Relaxed structures from a DFT study of the (301) twin boundary in MnP-type NiSi

They can include metastable forms and reference structures, such as a clean host or a free molecule. Learned potentials proposed many of the starting structures, and made any amorphous part.

One form of the boundary (72 Ni and 72 Si atoms), relaxed in r2SCAN:
144
Lattice="3.3447 0 0 0 17.4711 0 0 0 29.6827" pbc="T T T"
Si 2.508 9.455 0.029
Ni 2.508 7.094 0.182
Si 0.836 12.338 0.2
Ni 0.836 15.828 0.347
Ni 2.508 1.695 1.266
Si 2.508 5.146 1.344
Ni 0.836 10.394 1.349
Si 0.836 8.049 1.47
Si 2.508 14.788 1.715
Si 0.836 0.204 1.828
Ni 0.836 3.667 1.908
Ni 2.508 12.434 1.903
Ni 2.508 7.006 2.775
Ni 0.836 15.72 2.975
Si 2.508 10.518 3.079
Si 0.836 13.351 3.204
Si 2.508 2.656 3.319
Si 0.836 5.512 3.349
Ni 2.508 0.284 3.533
Ni 0.836 8.997 3.558
Ni 0.836 3.591 4.596
Ni 2.508 12.329 4.621
Si 2.508 15.794 4.685
Si 0.836 1.268 4.803
Si 2.508 7.985 4.803
Ni 2.508 5.593 4.889
Si 0.836 10.82 5.157
Ni 0.836 14.307 5.247
Ni 2.508 0.208 6.117
Ni 0.836 8.859 6.199
Si 2.508 3.889 6.343
Si 2.508 13.328 6.711
Si 0.836 16.111 6.673
Si 2.508 6.767 6.795
Ni 0.836 2.222 6.884
Ni 2.508 10.905 6.884
Si 2.508 1.116 8.203
Ni 0.836 7.384 8.159
Si 2.508 8.985 8.217
Si 0.836 11.857 8.192
Ni 0.836 14.202 8.2
Ni 2.508 16.275 8.202
Si 0.836 3.978 8.288
Ni 2.508 5.434 8.691
Ni 2.508 10.907 9.518
Ni 0.836 2.104 9.571
Si 2.508 13.326 9.687
Si 0.836 16.093 9.738
Si 0.836 6.485 10.132
Si 2.508 3.606 10.199
Ni 0.836 8.861 10.17
Ni 2.508 0.171 10.302
Si 0.836 10.83 11.241
Ni 0.836 14.289 11.162
Ni 2.508 5.56 11.373
Si 2.508 7.96 11.475
Si 0.836 1.179 11.654
Si 2.508 15.763 11.73
Ni 2.508 12.327 11.773
Ni 0.836 3.53 11.874
Ni 0.836 8.984 12.801
Ni 2.508 0.231 12.916
Si 0.836 5.476 13.047
Si 2.508 2.587 13.143
Si 0.836 13.334 13.204
Si 2.508 10.497 13.299
Ni 0.836 15.693 13.45
Ni 2.508 6.982 13.541
Ni 0.836 3.638 14.509
Ni 2.508 12.411 14.487
Si 0.836 0.151 14.633
Si 2.508 14.762 14.708
Si 0.836 8.016 14.87
Si 2.508 5.133 15.042
Ni 0.836 10.377 15.023
Ni 2.508 1.643 15.188
Ni 0.836 15.776 16.107
Ni 2.508 7.077 16.19
Si 0.836 12.325 16.185
Si 2.508 9.422 16.311
Si 0.836 2.683 16.557
Ni 0.836 5.037 16.744
Ni 2.508 13.804 16.75
Si 2.508 17.267 16.669
Ni 0.836 10.465 17.617
Ni 2.508 1.752 17.816
Si 0.836 6.953 17.921
Si 2.508 4.12 18.045
Si 2.508 11.959 18.19
Si 0.836 14.815 18.16
Ni 2.508 8.474 18.4
Ni 0.836 17.187 18.375
Ni 2.508 13.88 19.438
Si 0.836 1.677 19.527
Ni 0.836 5.142 19.462
Si 0.836 9.486 19.644
Si 2.508 16.203 19.644
Ni 0.836 11.878 19.731
Si 2.508 6.651 19.999
Ni 2.508 3.164 20.088
Ni 2.508 8.612 21.041
Ni 0.836 17.263 20.958
Si 0.836 13.582 21.185
Si 2.508 1.361 21.514
Si 0.836 4.143 21.553
Si 0.836 10.704 21.636
Ni 0.836 6.566 21.725
Ni 2.508 15.249 21.726
Ni 0.836 1.196 23.043
Ni 2.508 3.269 23.042
Si 2.508 5.614 23.034
Ni 2.508 10.087 23
Si 0.836 16.355 23.045
Si 0.836 8.487 23.058
Si 2.508 13.493 23.129
Ni 0.836 12.037 23.532
Ni 0.836 6.564 24.359
Ni 2.508 15.367 24.412
Si 0.836 4.145 24.528
Si 2.508 1.378 24.58
Ni 2.508 8.61 25.011
Si 2.508 10.986 24.974
Si 0.836 13.865 25.04
Ni 0.836 17.3 25.143
Ni 2.508 3.182 26.003
Si 2.508 6.641 26.083
Ni 0.836 11.911 26.214
Si 0.836 9.511 26.317
Si 2.508 16.292 26.496
Si 0.836 1.708 26.571
Ni 0.836 5.145 26.614
Ni 2.508 13.941 26.715
Ni 2.508 8.487 27.643
Ni 0.836 17.24 27.758
Si 2.508 11.995 27.889
Si 2.508 4.137 28.046
Si 0.836 14.884 27.984
Si 0.836 6.975 28.14
Ni 2.508 1.778 28.291
Ni 0.836 10.489 28.382
Ni 0.836 5.06 29.328
Ni 2.508 13.833 29.351
Si 0.836 2.71 29.549
Si 2.508 17.32 29.475

One form of the boundary (72 Ni and 72 Si atoms), relaxed in r2SCAN:
144
Lattice="3.3447 0 0 0 17.4711 0 0 0 29.533" pbc="T T T"
Ni 2.508 7.107 0.008
Si 0.836 12.38 0.084
Ni 0.836 15.848 0.23
Ni 2.508 1.699 1.083
Si 2.508 5.14 1.134
Ni 0.836 10.421 1.201
Si 0.836 8.067 1.289
Si 2.508 14.837 1.619
Si 0.836 0.213 1.686
Ni 0.836 3.667 1.703
Ni 2.508 12.487 1.792
Ni 2.508 7.011 2.577
Si 2.508 10.551 2.921
Ni 0.836 15.75 2.906
Si 2.508 2.637 3.13
Si 0.836 5.521 3.14
Si 0.836 13.401 3.123
Ni 2.508 0.27 3.403
Ni 0.836 9.023 3.367
Ni 0.836 3.582 4.375
Ni 2.508 12.35 4.483
Si 0.836 1.241 4.62
Si 2.508 8.033 4.572
Ni 2.508 5.601 4.681
Si 2.508 15.813 4.656
Si 0.836 10.833 4.984
Ni 0.836 14.339 5.204
Ni 2.508 0.176 6.021
Si 2.508 3.647 6
Ni 0.836 8.873 6.014
Ni 0.836 5.217 6.49
Si 2.508 6.89 6.576
Si 2.508 13.298 6.586
Ni 0.836 2.098 6.725
Ni 2.508 10.884 6.704
Si 0.836 16.184 6.72
Si 2.508 1.053 8.042
Ni 0.836 7.386 7.972
Si 0.836 11.812 8.003
Ni 0.836 14.178 8.016
Si 2.508 8.975 8.05
Si 0.836 3.862 8.182
Ni 2.508 5.409 8.536
Ni 2.508 10.882 9.328
Si 0.836 16.16 9.335
Ni 0.836 2.02 9.412
Si 2.508 13.292 9.44
Si 0.836 6.465 9.944
Si 2.508 3.561 10.024
Ni 0.836 8.839 9.981
Ni 2.508 0.133 10.051
Ni 0.836 14.302 10.833
Si 0.836 10.811 11.035
Ni 2.508 5.532 11.181
Si 2.508 7.934 11.283
Si 2.508 15.763 11.397
Si 0.836 1.143 11.484
Ni 2.508 12.319 11.53
Ni 0.836 3.494 11.687
Ni 0.836 8.966 12.589
Ni 2.508 0.192 12.687
Si 0.836 5.438 12.859
Si 0.836 13.355 12.905
Si 2.508 2.549 12.952
Si 2.508 10.487 13.067
Ni 0.836 15.693 13.15
Ni 2.508 6.948 13.343
Ni 2.508 12.426 14.209
Ni 0.836 3.6 14.33
Si 0.836 0.134 14.404
Si 2.508 14.779 14.426
Si 0.836 7.991 14.648
Ni 0.836 10.365 14.774
Si 2.508 5.091 14.85
Ni 2.508 1.623 14.996
Ni 0.836 15.772 15.85
Si 0.836 12.332 15.901
Ni 2.508 7.05 15.968
Si 2.508 9.404 16.055
Si 0.836 2.634 16.385
Ni 2.508 13.804 16.469
Si 2.508 17.258 16.453
Ni 0.836 4.984 16.558
Ni 0.836 10.46 17.344
Ni 2.508 1.721 17.673
Si 0.836 6.92 17.688
Si 2.508 4.07 17.889
Si 2.508 11.95 17.907
Si 0.836 14.834 17.897
Ni 2.508 8.448 18.133
Ni 0.836 17.201 18.17
Ni 2.508 13.889 19.142
Ni 0.836 5.122 19.249
Si 0.836 9.438 19.339
Si 0.836 1.658 19.422
Ni 0.836 11.87 19.448
Si 2.508 16.23 19.386
Si 2.508 6.638 19.751
Ni 2.508 3.132 19.97
Ni 2.508 8.599 20.78
Si 0.836 13.824 20.766
Ni 0.836 17.295 20.788
Si 0.836 10.581 21.343
Ni 2.508 12.254 21.257
Si 0.836 4.173 21.352
Si 2.508 1.287 21.487
Ni 0.836 6.588 21.47
Ni 2.508 15.373 21.492
Ni 2.508 10.085 22.738
Ni 2.508 3.294 22.783
Si 2.508 5.659 22.77
Si 0.836 8.496 22.817
Si 0.836 16.418 22.809
Si 2.508 13.609 22.949
Ni 0.836 12.062 23.302
Si 2.508 1.311 24.101
Ni 0.836 6.589 24.095
Si 0.836 4.179 24.207
Ni 2.508 15.451 24.178
Ni 2.508 8.632 24.748
Si 2.508 11.006 24.71
Si 0.836 13.91 24.79
Ni 0.836 17.338 24.817
Ni 2.508 3.169 25.599
Si 2.508 6.661 25.802
Ni 0.836 11.94 25.947
Si 0.836 9.537 26.049
Si 0.836 1.708 26.163
Ni 0.836 5.152 26.296
Si 2.508 16.328 26.251
Ni 2.508 13.977 26.453
Ni 2.508 8.505 27.355
Ni 0.836 17.279 27.454
Si 2.508 12.033 27.625
Si 2.508 4.116 27.672
Si 0.836 14.922 27.719
Si 0.836 6.984 27.834
Ni 2.508 1.778 27.917
Ni 0.836 10.523 28.109
Ni 0.836 5.045 28.976
Ni 2.508 13.871 29.096
Si 0.836 2.693 29.193
Si 2.508 17.337 29.17
Si 2.508 9.48 29.415

One form of the boundary (72 Ni and 72 Si atoms), relaxed in r2SCAN:
144
Lattice="3.3447 0 0 0 17.4711 0 0 0 29.6411" pbc="T T T"
Si 2.508 9.431 0.077
Ni 2.508 7.081 0.23
Si 0.836 12.32 0.227
Ni 0.836 15.785 0.329
Ni 2.508 1.655 1.252
Si 2.508 5.141 1.389
Ni 0.836 10.378 1.385
Si 0.836 8.025 1.541
Si 2.508 14.764 1.717
Si 0.836 0.162 1.804
Ni 0.836 3.648 1.927
Ni 2.508 12.411 1.929
Ni 2.508 6.99 2.878
Ni 0.836 15.696 2.974
Si 2.508 10.495 3.112
Si 0.836 13.333 3.213
Si 2.508 2.604 3.298
Si 0.836 5.488 3.383
Ni 2.508 0.241 3.514
Ni 0.836 8.987 3.61
Ni 0.836 3.548 4.573
Ni 2.508 12.327 4.636
Si 2.508 15.762 4.688
Si 0.836 1.194 4.773
Si 2.508 7.955 4.95
Ni 2.508 5.568 5.063
Si 0.836 10.834 5.168
Ni 0.836 14.285 5.256
Ni 2.508 0.168 6.115
Ni 0.836 8.872 6.221
Si 2.508 3.649 6.268
Si 0.836 6.482 6.324
Si 2.508 13.317 6.729
Si 0.836 16.087 6.678
Ni 0.836 2.11 6.854
Ni 2.508 10.898 6.898
Ni 2.508 5.43 7.913
Si 2.508 1.096 8.208
Si 0.836 3.953 8.166
Ni 0.836 7.457 8.228
Si 2.508 8.958 8.22
Si 0.836 11.844 8.217
Ni 0.836 14.194 8.213
Ni 2.508 16.261 8.212
Ni 0.836 2.167 9.539
Ni 2.508 10.905 9.538
Si 2.508 13.325 9.7
Si 0.836 16.099 9.743
Si 2.508 3.775 10.062
Si 0.836 6.49 10.134
Ni 0.836 8.887 10.215
Ni 2.508 0.191 10.299
Ni 0.836 14.301 11.171
Si 0.836 10.845 11.267
Ni 2.508 5.589 11.399
Si 2.508 7.952 11.478
Si 0.836 1.243 11.62
Si 2.508 15.785 11.732
Ni 0.836 3.591 11.816
Ni 2.508 12.341 11.795
Ni 0.836 8.997 12.822
Ni 2.508 0.277 12.886
Si 2.508 2.646 13.098
Si 0.836 5.5 13.07
Si 0.836 13.348 13.214
Si 2.508 10.507 13.321
Ni 0.836 15.715 13.443
Ni 2.508 7.007 13.569
Ni 0.836 3.662 14.496
Ni 2.508 12.426 14.506
Si 0.836 0.195 14.594
Si 2.508 14.781 14.703
Si 0.836 8.04 14.897
Si 2.508 5.151 15.047
Ni 2.508 1.686 15.149
Ni 0.836 10.39 15.051
Ni 0.836 15.816 16.072
Ni 2.508 7.094 16.205
Si 0.836 12.33 16.21
Si 2.508 9.446 16.361
Si 0.836 2.707 16.538
Si 2.508 17.309 16.624
Ni 0.836 5.06 16.749
Ni 2.508 13.824 16.748
Ni 0.836 10.481 17.698
Ni 2.508 1.776 17.795
Si 0.836 6.977 17.933
Si 2.508 4.138 18.033
Si 0.836 14.867 18.118
Si 2.508 11.983 18.203
Ni 0.836 17.23 18.335
Ni 2.508 8.484 18.43
Ni 2.508 13.923 19.394
Si 0.836 1.709 19.509
Ni 0.836 5.144 19.457
Si 2.508 16.277 19.594
Si 0.836 9.516 19.771
Ni 0.836 11.903 19.883
Si 2.508 6.637 19.989
Ni 2.508 3.186 20.077
Ni 0.836 17.303 20.936
Ni 2.508 8.599 21.042
Si 2.508 10.989 21.144
Si 0.836 13.822 21.088
Si 2.508 1.384 21.498
Si 0.836 4.155 21.55
Ni 0.836 6.573 21.718
Ni 2.508 15.361 21.675
Ni 0.836 12.041 22.733
Ni 0.836 1.21 23.033
Ni 2.508 3.277 23.033
Si 2.508 5.627 23.038
Si 0.836 8.513 23.041
Ni 2.508 10.014 23.049
Si 2.508 13.518 22.986
Si 0.836 16.375 23.028
Ni 0.836 6.566 24.358
Ni 2.508 15.304 24.359
Si 0.836 4.146 24.521
Si 2.508 1.372 24.564
Si 0.836 13.696 24.883
Ni 2.508 8.584 25.035
Si 2.508 10.981 24.954
Ni 0.836 17.28 25.119
Ni 2.508 3.17 25.992
Si 2.508 6.626 26.087
Ni 0.836 11.882 26.22
Si 0.836 9.519 26.298
Si 2.508 16.228 26.441
Si 0.836 1.686 26.553
Ni 0.836 5.13 26.616
Ni 2.508 13.881 26.636
Ni 2.508 8.474 27.643
Ni 0.836 17.194 27.706
Si 2.508 11.971 27.891
Si 0.836 14.825 27.918
Si 2.508 4.123 28.035
Si 0.836 6.964 28.142
Ni 2.508 1.756 28.263
Ni 0.836 10.464 28.39
Ni 0.836 5.045 29.327
Ni 2.508 13.809 29.316
Si 2.508 17.276 29.414
Si 0.836 2.69 29.523

One form of the boundary (74 Ni and 74 Si atoms), relaxed in r2SCAN:
148
Lattice="3.3447 0 0 0 17.4711 0 0 0 30.1506" pbc="T T T"
Ni 0.836 7.15 0.072
Ni 2.508 15.872 0.134
Ni 0.836 1.731 1.107
Si 0.836 5.193 1.223
Ni 2.508 10.459 1.18
Si 2.508 8.104 1.324
Si 0.836 14.834 1.496
Si 2.508 0.245 1.645
Ni 0.836 12.49 1.691
Ni 2.508 3.713 1.773
Ni 0.836 7.055 2.662
Ni 2.508 15.773 2.777
Si 0.836 10.58 2.89
Si 2.508 13.41 2.98
Si 0.836 2.68 3.175
Si 2.508 5.558 3.239
Ni 0.836 0.329 3.381
Ni 2.508 9.027 3.402
Ni 2.508 3.606 4.445
Ni 0.836 12.381 4.452
Si 0.836 15.849 4.485
Si 2.508 1.27 4.686
Si 0.836 8.03 4.682
Ni 0.836 5.631 4.794
Si 2.508 10.828 4.812
Ni 2.508 14.402 5.003
Ni 0.836 0.212 6.036
Si 0.836 3.656 6.081
Ni 2.508 8.969 6.094
Ni 2.508 12.383 6.492
Si 2.508 16.133 6.534
Ni 2.508 5.215 6.63
Si 0.836 6.908 6.714
Si 0.836 14.044 6.67
Ni 2.508 2.123 6.83
Si 0.836 10.741 6.861
Ni 2.508 7.432 8.13
Ni 0.836 16.083 8.075
Si 0.836 1.033 8.164
Si 2.508 3.861 8.333
Si 0.836 8.909 8.461
Ni 2.508 14.146 8.509
Si 2.508 11.854 8.61
Ni 0.836 5.425 8.689
Ni 2.508 2.001 9.564
Ni 0.836 10.835 9.731
Si 2.508 16.059 9.766
Si 0.836 13.25 9.903
Si 2.508 6.464 10.119
Si 0.836 3.552 10.18
Ni 0.836 0.089 10.251
Ni 2.508 8.838 10.258
Ni 2.508 14.245 11.262
Ni 0.836 5.519 11.359
Si 0.836 7.897 11.547
Si 2.508 10.765 11.452
Si 2.508 1.113 11.66
Si 0.836 15.739 11.783
Ni 2.508 3.476 11.865
Ni 0.836 12.272 11.979
Ni 2.508 8.91 12.907
Ni 0.836 0.192 12.958
Si 0.836 2.535 13.146
Si 2.508 5.423 13.056
Si 2.508 13.301 13.329
Si 0.836 10.418 13.445
Ni 2.508 15.647 13.514
Ni 0.836 6.926 13.601
Ni 2.508 3.576 14.507
Ni 0.836 12.362 14.61
Si 2.508 0.107 14.687
Si 0.836 14.723 14.799
Si 2.508 7.948 14.958
Si 0.836 5.071 15.06
Ni 2.508 10.321 15.147
Ni 0.836 1.599 15.21
Ni 2.508 15.74 16.183
Ni 0.836 7.013 16.255
Si 2.508 12.278 16.298
Si 0.836 9.367 16.399
Si 2.508 2.637 16.572
Si 0.836 17.226 16.721
Ni 2.508 4.981 16.766
Ni 0.836 13.758 16.848
Ni 2.508 10.416 17.737
Ni 0.836 1.698 17.852
Si 2.508 6.891 17.966
Si 0.836 4.061 18.055
Si 2.508 14.791 18.25
Si 0.836 11.914 18.314
Ni 0.836 8.444 18.477
Ni 2.508 17.142 18.456
Ni 2.508 5.09 19.527
Ni 0.836 13.865 19.521
Si 2.508 1.622 19.56
Si 2.508 9.441 19.757
Si 0.836 16.201 19.761
Si 0.836 6.643 19.888
Ni 2.508 11.84 19.87
Ni 0.836 3.069 20.078
Ni 2.508 17.26 21.111
Ni 0.836 8.503 21.17
Si 2.508 13.815 21.157
Si 0.836 1.338 21.61
Ni 0.836 5.088 21.567
Si 2.508 3.428 21.745
Ni 0.836 12.256 21.706
Si 2.508 10.563 21.789
Si 2.508 6.73 21.936
Ni 0.836 15.348 21.905
Ni 2.508 1.388 23.15
Ni 0.836 10.039 23.206
Si 2.508 16.438 23.239
Si 0.836 13.61 23.409
Si 2.508 8.562 23.536
Ni 0.836 3.325 23.584
Si 0.836 5.617 23.685
Ni 2.508 12.046 23.764
Ni 0.836 15.47 24.639
Si 0.836 1.412 24.841
Ni 2.508 6.636 24.806
Si 2.508 4.221 24.978
Si 0.836 11.007 25.194
Ni 0.836 8.633 25.333
Si 2.508 13.919 25.255
Ni 2.508 17.382 25.327
Ni 0.836 3.226 26.337
Ni 2.508 11.952 26.434
Si 0.836 6.706 26.527
Si 2.508 9.574 26.623
Si 0.836 16.359 26.736
Si 2.508 1.732 26.858
Ni 0.836 13.995 26.941
Ni 2.508 5.199 27.054
Ni 0.836 8.561 27.982
Ni 2.508 17.279 28.034
Si 0.836 12.048 28.131
Si 2.508 14.936 28.221
Si 0.836 4.171 28.404
Si 2.508 7.053 28.521
Ni 0.836 1.824 28.59
Ni 2.508 10.545 28.677
Ni 0.836 13.895 29.582
Ni 2.508 5.109 29.685
Si 0.836 17.365 29.762
Si 2.508 2.748 29.874
Si 0.836 9.523 30.033
Si 2.508 12.4 30.135

The cleaved cell (72 Ni and 72 Si atoms), relaxed in r2SCAN:
144
Lattice="3.3447 0 0 0 17.4711 0 0 0 42.6827" pbc="T T F"
Ni 2.509 16.137 6.543
Si 2.509 0.922 6.567
Si 0.836 3.88 6.57
Si 0.836 11.817 6.832
Ni 2.509 5.289 7.027
Ni 0.836 14.124 6.965
Ni 0.836 2.03 7.891
Ni 2.509 10.885 8.035
Si 0.836 16.138 8.003
Si 0.836 6.606 8.133
Si 2.509 13.259 8.104
Si 2.509 3.522 8.475
Ni 0.836 8.876 8.542
Ni 2.509 0.177 8.707
Ni 2.509 5.562 9.55
Ni 0.836 14.31 9.564
Si 2.509 7.947 9.667
Si 0.836 10.815 9.677
Si 0.836 1.179 10.012
Si 2.509 15.78 10.085
Ni 0.836 3.52 10.165
Ni 2.509 12.336 10.22
Si 0.836 5.509 11.239
Ni 0.836 8.976 11.167
Ni 2.509 0.243 11.292
Si 2.509 2.61 11.451
Si 0.836 13.348 11.591
Si 2.509 10.469 11.68
Ni 2.509 7.001 11.78
Ni 0.836 15.702 11.805
Ni 0.836 3.668 12.796
Ni 2.509 12.408 12.872
Si 0.836 0.163 12.982
Si 2.509 14.77 13.065
Si 0.836 7.997 13.186
Si 2.509 5.17 13.284
Ni 0.836 10.371 13.395
Ni 2.509 1.668 13.507
Ni 2.509 7.072 14.506
Si 0.836 12.327 14.544
Ni 0.836 15.795 14.462
Si 2.509 9.408 14.656
Si 0.836 2.716 14.853
Ni 0.836 5.058 15.032
Si 2.509 17.292 15.004
Ni 2.509 13.811 15.111
Ni 0.836 10.463 15.969
Ni 2.509 1.781 16.135
Si 0.836 6.951 16.249
Si 2.509 4.148 16.35
Si 2.509 11.956 16.546
Si 0.836 14.831 16.508
Ni 2.509 8.47 16.739
Ni 0.836 17.204 16.715
Si 0.836 1.703 17.849
Ni 0.836 5.15 17.793
Ni 2.509 13.889 17.775
Si 0.836 9.483 17.991
Si 2.509 16.22 17.986
Ni 0.836 11.885 18.081
Si 2.509 6.653 18.339
Ni 2.509 3.185 18.401
Ni 0.836 17.286 19.293
Ni 2.509 8.612 19.389
Si 0.836 13.599 19.521
Si 2.509 1.39 19.843
Si 0.836 4.152 19.887
Si 0.836 10.709 19.979
Ni 0.836 6.577 20.071
Ni 2.509 15.266 20.063
Ni 2.509 10.099 21.341
Ni 0.836 1.223 21.375
Ni 2.509 3.288 21.387
Si 2.509 5.628 21.375
Si 0.836 8.498 21.404
Si 0.836 16.379 21.379
Si 2.509 13.508 21.464
Ni 0.836 12.051 21.873
Ni 0.836 6.576 22.706
Ni 2.509 15.383 22.747
Si 2.509 1.399 22.917
Si 0.836 4.16 22.871
Si 2.509 10.998 23.312
Ni 2.509 8.623 23.352
Si 0.836 13.883 23.374
Ni 0.836 17.319 23.476
Ni 2.509 3.204 24.35
Si 2.509 6.661 24.432
Ni 0.836 11.926 24.546
Si 0.836 9.523 24.656
Si 2.509 16.306 24.826
Si 0.836 1.728 24.909
Ni 0.836 5.165 24.958
Ni 2.509 13.953 25.049
Ni 2.509 8.5 25.987
Ni 0.836 17.256 26.088
Si 2.509 12.004 26.226
Si 0.836 14.896 26.316
Si 2.509 4.174 26.394
Si 0.836 6.993 26.499
Ni 2.509 1.809 26.631
Ni 0.836 10.496 26.719
Ni 0.836 5.088 27.698
Ni 2.509 13.846 27.686
Si 2.509 17.344 27.805
Si 0.836 2.747 27.892
Si 2.509 9.451 28.063
Ni 2.509 7.107 28.234
Si 0.836 12.341 28.22
Ni 0.836 15.853 28.35
Ni 2.509 1.721 29.258
Si 2.509 5.186 29.422
Ni 0.836 10.396 29.372
Si 0.836 8.051 29.55
Si 2.509 14.826 29.722
Si 0.836 0.229 29.828
Ni 0.836 3.698 29.934
Ni 2.509 12.447 29.904
Ni 2.509 7.028 30.9
Ni 0.836 15.747 30.998
Si 2.509 10.491 31.071
Si 0.836 13.418 31.179
Si 2.509 2.651 31.326
Si 0.836 5.535 31.439
Ni 2.509 0.292 31.504
Ni 0.836 9.009 31.625
Ni 2.509 12.399 32.488
Ni 0.836 3.588 32.557
Si 2.509 15.824 32.723
Si 0.836 1.251 32.821
Ni 2.509 5.548 33.018
Si 2.509 7.87 33.069
Si 0.836 10.919 33.107
Ni 0.836 14.323 33.29
Ni 2.509 0.193 34.14
Ni 0.836 8.997 34.168
Si 2.509 3.705 34.351
Si 2.509 13.217 34.608
Si 0.836 16.246 34.61
Ni 2.509 10.934 34.661
Ni 0.836 2.251 34.754
Si 2.509 6.262 35.165
Si 2.509 8.93 35.788
Ni 0.836 7.409 36.14

The cleaved cell (72 Ni and 72 Si atoms), relaxed in r2SCAN:
144
Lattice="3.3447 0 0 0 17.4711 0 0 0 42.6827" pbc="T T F"
Si 2.509 6.841 6.53
Ni 0.836 1.921 6.944
Ni 2.509 11.184 7.041
Si 2.509 13.62 7.132
Si 0.836 3.924 7.894
Ni 0.836 7.508 7.881
Si 2.509 0.927 7.994
Ni 2.509 16.038 8.012
Si 2.509 9.08 8.171
Si 0.836 11.915 8.228
Ni 2.509 5.472 8.431
Ni 0.836 14.206 8.563
Ni 0.836 2.112 9.472
Ni 2.509 10.922 9.576
Si 0.836 16.198 9.574
Si 2.509 13.284 9.802
Si 2.509 3.63 9.905
Si 0.836 6.515 9.855
Ni 0.836 8.891 10.06
Ni 2.509 0.179 10.163
Ni 2.509 5.564 11.149
Ni 0.836 14.339 11.139
Si 0.836 10.807 11.235
Si 2.509 7.931 11.295
Si 0.836 1.209 11.518
Si 2.509 15.822 11.632
Ni 0.836 3.544 11.683
Ni 2.509 12.301 11.806
Ni 0.836 8.956 12.701
Ni 2.509 0.27 12.813
Si 0.836 5.485 12.842
Si 2.509 2.628 12.981
Si 0.836 13.348 13.158
Si 2.509 10.449 13.256
Ni 0.836 15.711 13.341
Ni 2.509 6.977 13.378
Ni 0.836 3.656 14.351
Ni 2.509 12.405 14.418
Si 0.836 0.176 14.514
Si 2.509 14.776 14.624
Si 0.836 7.992 14.754
Si 2.509 5.146 14.877
Ni 0.836 10.361 14.941
Ni 2.509 1.674 15.046
Ni 0.836 15.8 16.005
Ni 2.509 7.067 16.066
Si 0.836 12.322 16.097
Si 2.509 9.406 16.219
Si 0.836 2.711 16.411
Si 2.509 17.297 16.543
Ni 0.836 5.056 16.606
Ni 2.509 13.813 16.666
Ni 0.836 10.459 17.523
Ni 2.509 1.776 17.682
Si 0.836 6.956 17.809
Si 2.509 4.14 17.912
Si 2.509 11.955 18.096
Si 0.836 14.83 18.056
Ni 2.509 8.473 18.301
Ni 0.836 17.201 18.253
Ni 0.836 5.149 19.344
Ni 2.509 13.89 19.329
Si 0.836 1.697 19.398
Si 0.836 9.487 19.548
Si 2.509 16.217 19.53
Ni 0.836 11.884 19.633
Si 2.509 6.655 19.89
Ni 2.509 3.179 19.958
Ni 0.836 17.278 20.835
Ni 2.509 8.614 20.941
Si 0.836 13.585 21.083
Si 2.509 1.379 21.39
Si 0.836 4.153 21.437
Si 0.836 10.714 21.534
Ni 0.836 6.575 21.615
Ni 2.509 15.259 21.608
Ni 0.836 1.213 22.92
Ni 2.509 3.281 22.926
Si 2.509 5.625 22.921
Ni 2.509 10.1 22.895
Si 0.836 16.37 22.924
Si 0.836 8.498 22.953
Si 2.509 13.506 23.021
Ni 0.836 12.051 23.424
Ni 0.836 6.572 24.249
Ni 2.509 15.38 24.296
Si 0.836 4.153 24.413
Si 2.509 1.389 24.458
Ni 2.509 8.622 24.903
Si 2.509 10.998 24.868
Si 0.836 13.88 24.933
Ni 0.836 17.309 25.022
Ni 2.509 3.194 25.887
Si 2.509 6.654 25.972
Ni 0.836 11.924 26.108
Si 0.836 9.525 26.214
Si 2.509 16.297 26.376
Si 0.836 1.718 26.451
Ni 0.836 5.156 26.499
Ni 2.509 13.945 26.611
Ni 2.509 8.495 27.534
Ni 0.836 17.245 27.635
Si 2.509 12.002 27.794
Si 2.509 4.157 27.931
Si 0.836 14.888 27.875
Si 0.836 6.983 28.029
Ni 2.509 1.791 28.16
Ni 0.836 10.494 28.28
Ni 0.836 5.079 29.23
Ni 2.509 13.84 29.243
Si 2.509 17.321 29.35
Si 0.836 2.734 29.421
Si 2.509 9.458 29.611
Ni 2.509 7.103 29.746
Si 0.836 12.342 29.803
Ni 0.836 15.83 29.91
Ni 2.509 1.706 30.778
Si 2.509 5.191 30.949
Ni 0.836 10.383 30.923
Si 0.836 8.039 31.053
Si 2.509 14.77 31.316
Si 0.836 0.209 31.369
Ni 0.836 3.707 31.455
Ni 2.509 12.423 31.482
Ni 2.509 7.017 32.402
Ni 0.836 15.748 32.53
Si 2.509 10.47 32.692
Si 2.509 2.663 32.799
Si 0.836 13.364 32.843
Ni 2.509 0.292 33.033
Si 0.836 5.559 33.009
Ni 0.836 8.944 33.104
Ni 0.836 3.573 34.058
Ni 2.509 12.26 34.147
Si 2.509 15.818 34.306
Si 0.836 1.282 34.371
Ni 2.509 5.43 34.562
Si 2.509 7.77 34.568
Si 0.836 10.758 34.695
Ni 0.836 14.46 34.806
Si 2.509 2.915 35.472
Ni 2.509 0.395 35.615
Ni 0.836 8.744 35.633
Si 0.836 16.317 36.152
